Relaxed structures: TaMoRh2

Hydrostatic pressure was applied to TaMoRh2. The atoms and the lattice relaxed at each pressure.

TaMoRh2 (P4/mmm), relaxed in r2SCAN (VASP):
{"group": "P4/mmm", "cell": {"a": 2.79, "c": 23.267}, "sites": [["Mo", "1a", 0, 0, 0], ["Mo", "2g", 0, 0, 0.165], ["Rh", "2h", 0.5, 0.5, 0.0819], ["Rh", "2h", 0.5, 0.5, 0.2457], ["Rh", "2h", 0.5, 0.5, 0.4158], ["Ta", "1b", 0, 0, 0.5], ["Ta", "2g", 0, 0, 0.3315]]}

TaMoRh2 (P4/mmm), relaxed in PBEsol (VASP):
{"group": "P4/mmm", "cell": {"a": 2.772, "c": 23.132}, "sites": [["Mo", "1a", 0, 0, 0], ["Mo", "2g", 0, 0, 0.1648], ["Rh", "2h", 0.5, 0.5, 0.0818], ["Rh", "2h", 0.5, 0.5, 0.2454], ["Rh", "2h", 0.5, 0.5, 0.4156], ["Ta", "1b", 0, 0, 0.5], ["Ta", "2g", 0, 0, 0.3314]]}

TaMoRh2 (P4/mmm), at 2.5 GPa, relaxed in r2SCAN (VASP):
{"group": "P4/mmm", "cell": {"a": 2.781, "c": 23.204}, "sites": [["Mo", "1a", 0, 0, 0], ["Mo", "2g", 0, 0, 0.1649], ["Rh", "2h", 0.5, 0.5, 0.0819], ["Rh", "2h", 0.5, 0.5, 0.2457], ["Rh", "2h", 0.5, 0.5, 0.4158], ["Ta", "1b", 0, 0, 0.5], ["Ta", "2g", 0, 0, 0.3315]]}

TaMoRh2 (P4/mmm), at 2.5 GPa, relaxed in PBEsol (VASP):
{"group": "P4/mmm", "cell": {"a": 2.763, "c": 23.069}, "sites": [["Mo", "1a", 0, 0, 0], ["Mo", "2g", 0, 0, 0.1648], ["Rh", "2h", 0.5, 0.5, 0.0818], ["Rh", "2h", 0.5, 0.5, 0.2454], ["Rh", "2h", 0.5, 0.5, 0.4156], ["Ta", "1b", 0, 0, 0.5], ["Ta", "2g", 0, 0, 0.3314]]}

TaMoRh2 (P4/mmm), at 5 GPa, relaxed in r2SCAN (VASP):
{"group": "P4/mmm", "cell": {"a": 2.773, "c": 23.141}, "sites": [["Mo", "1a", 0, 0, 0], ["Mo", "2g", 0, 0, 0.1649], ["Rh", "2h", 0.5, 0.5, 0.0819], ["Rh", "2h", 0.5, 0.5, 0.2457], ["Rh", "2h", 0.5, 0.5, 0.4157], ["Ta", "1b", 0, 0, 0.5], ["Ta", "2g", 0, 0, 0.3315]]}

TaMoRh2 (P4/mmm), at 5 GPa, relaxed in PBEsol (VASP):
{"group": "P4/mmm", "cell": {"a": 2.755, "c": 23.008}, "sites": [["Mo", "1a", 0, 0, 0], ["Mo", "2g", 0, 0, 0.1648], ["Rh", "2h", 0.5, 0.5, 0.0818], ["Rh", "2h", 0.5, 0.5, 0.2454], ["Rh", "2h", 0.5, 0.5, 0.4156], ["Ta", "1b", 0, 0, 0.5], ["Ta", "2g", 0, 0, 0.3314]]}

TaMoRh2 (P4/mmm), at 7.5 GPa, relaxed in r2SCAN (VASP):
{"group": "P4/mmm", "cell": {"a": 2.765, "c": 23.08}, "sites": [["Mo", "1a", 0, 0, 0], ["Mo", "2g", 0, 0, 0.1649], ["Rh", "2h", 0.5, 0.5, 0.0819], ["Rh", "2h", 0.5, 0.5, 0.2457], ["Rh", "2h", 0.5, 0.5, 0.4157], ["Ta", "1b", 0, 0, 0.5], ["Ta", "2g", 0, 0, 0.3315]]}

TaMoRh2 (P4/mmm), at 7.5 GPa, relaxed in PBEsol (VASP):
{"group": "P4/mmm", "cell": {"a": 2.748, "c": 22.95}, "sites": [["Mo", "1a", 0, 0, 0], ["Mo", "2g", 0, 0, 0.1648], ["Rh", "2h", 0.5, 0.5, 0.0819], ["Rh", "2h", 0.5, 0.5, 0.2455], ["Rh", "2h", 0.5, 0.5, 0.4156], ["Ta", "1b", 0, 0, 0.5], ["Ta", "2g", 0, 0, 0.3314]]}
